Relaxed structures: I41/amd Sn(110) on R-3m Ba2PCl(0001)

6 cells of Sn(110) on 4 of Ba2PCl(0001), with [1-10] along [01-10]; the film is strained by −2.5% and −2.8% in the plane and +2.3% along its normal. The learned potential PET-MAD placed the film on the substrate, for up to three pairs of terminations. DFT then relaxed up to 6 Å on each side of the interface, with the rest of the substrate held and the rest of the film rigid, and the same atoms of each slab alone.

The interface (Ba24Cl12P12Sn36), relaxed in r2SCAN+rVV10:
84
Lattice="-6.9668 4.0223 0 -4.6446 -8.0446 0 0 0 48" pbc="T T F"
Cl -4.577 -2.722 6.807
Cl -2.254 1.3 6.807
Ba -6.854 -4.092 8.523
Ba -4.532 -0.069 8.523
Ba -2.426 -3.965 8.674
Ba -0.104 0.057 8.674
P -6.978 -1.339 10.237
P -4.656 2.683 10.237
P -4.64 -5.369 10.352
P -2.317 -1.347 10.352
Ba -9.247 -2.712 11.951
Ba -4.689 -2.659 11.981
Ba -6.925 1.31 11.951
Ba -2.367 1.364 11.981
Cl -6.967 -4.022 14.051
Cl -2.322 -4.022 14.051
Cl -4.645 0 14.051
Cl 0 0 14.051
Ba -4.645 -5.363 16.087
Ba -6.967 -1.341 16.087
Ba -2.322 -1.341 16.087
Ba -4.645 2.681 16.087
P -9.289 -2.682 17.772
P -4.645 -2.682 17.772
P -6.967 1.341 17.772
P -2.322 1.341 17.772
Ba -6.967 -4.022 19.457
Ba -2.322 -4.022 19.457
Ba -4.645 0 19.457
Ba 0 0 19.457
Cl -4.645 -5.363 21.493
Cl -6.967 -1.341 21.493
Cl -2.322 -1.341 21.493
Cl -4.645 2.682 21.493
Ba -9.293 -2.688 23.576
Ba -4.656 -2.679 23.561
Ba -6.966 1.336 23.577
Ba -2.334 1.338 23.561
P -6.954 -4.041 25.239
P -2.353 -4.01 25.247
P -4.622 -0.017 25.242
P -0.029 0.011 25.255
Ba -4.632 -5.374 26.968
Ba -2.294 -1.361 26.994
Ba -7.008 -1.32 26.968
Ba -4.69 2.692 26.983
Cl -9.283 -2.683 28.574
Cl -6.94 1.302 28.594
Sn -7.284 -4.401 30.586
Sn -2.759 -2.961 30.648
Sn -5.743 -1.732 30.618
Sn -4.133 0.966 30.567
Sn -1.112 -0.206 30.665
Sn -4.198 -5.646 30.799
Sn -7.677 -0.292 32.502
Sn -6.096 2.367 32.485
Sn -9.165 -3.016 32.551
Sn -6.504 -6.3 32.854
Sn -5.026 -3.554 32.871
Sn -3.358 -0.95 32.857
Sn -4.202 -6.597 34.842
Sn -2.68 -3.88 34.837
Sn -1.078 -1.232 34.841
Sn -5.709 -0.72 34.837
Sn -4.155 1.932 34.839
Sn -7.277 -3.381 34.886
Sn -5.685 -4.942 36.905
Sn -9.942 -4.272 36.905
Sn -4.136 -2.261 36.905
Sn -8.394 -1.59 36.905
Sn -2.588 0.421 36.905
Sn -6.846 1.091 36.905
Sn -3.561 -5.29 39.073
Sn -7.819 -4.619 39.073
Sn -2.013 -2.608 39.073
Sn -6.271 -1.938 39.073
Sn -0.465 0.073 39.073
Sn -4.722 0.744 39.073
Sn -6.448 -6.281 41.125
Sn -4.9 -3.599 41.125
Sn -9.158 -2.929 41.125
Sn -3.352 -0.917 41.125
Sn -7.609 -0.247 41.125
Sn -6.061 2.434 41.125

The strained slab of I41/amd Sn(110) alone (Sn36), relaxed in r2SCAN+rVV10:
36
Lattice="-6.9668 4.0223 0 -4.6446 -8.0446 0 0 0 24" pbc="T T F"
Sn -4.503 -7.612 6.752
Sn -2.955 -4.93 6.752
Sn -7.213 -4.26 6.752
Sn -1.408 -2.249 6.752
Sn -5.665 -1.578 6.753
Sn -4.117 1.103 6.752
Sn -6.36 -6.511 8.771
Sn -4.812 -3.829 8.771
Sn -9.069 -3.158 8.771
Sn -3.264 -1.148 8.772
Sn -7.521 -0.476 8.772
Sn -5.972 2.205 8.771
Sn -4.003 -6.223 10.967
Sn -8.261 -5.553 10.967
Sn -2.455 -3.541 10.968
Sn -6.713 -2.872 10.967
Sn -0.907 -0.86 10.967
Sn -5.165 -0.19 10.967
Sn -5.732 -4.967 13.028
Sn -9.99 -4.296 13.028
Sn -4.184 -2.285 13.028
Sn -8.442 -1.615 13.028
Sn -2.636 0.397 13.028
Sn -6.894 1.067 13.028
Sn -3.609 -5.314 15.196
Sn -7.867 -4.644 15.196
Sn -2.061 -2.632 15.196
Sn -6.318 -1.962 15.196
Sn -0.513 0.049 15.196
Sn -4.77 0.719 15.196
Sn -6.496 -6.305 17.248
Sn -4.948 -3.623 17.248
Sn -9.206 -2.953 17.248
Sn -3.4 -0.942 17.248
Sn -7.657 -0.271 17.248
Sn -6.109 2.41 17.248
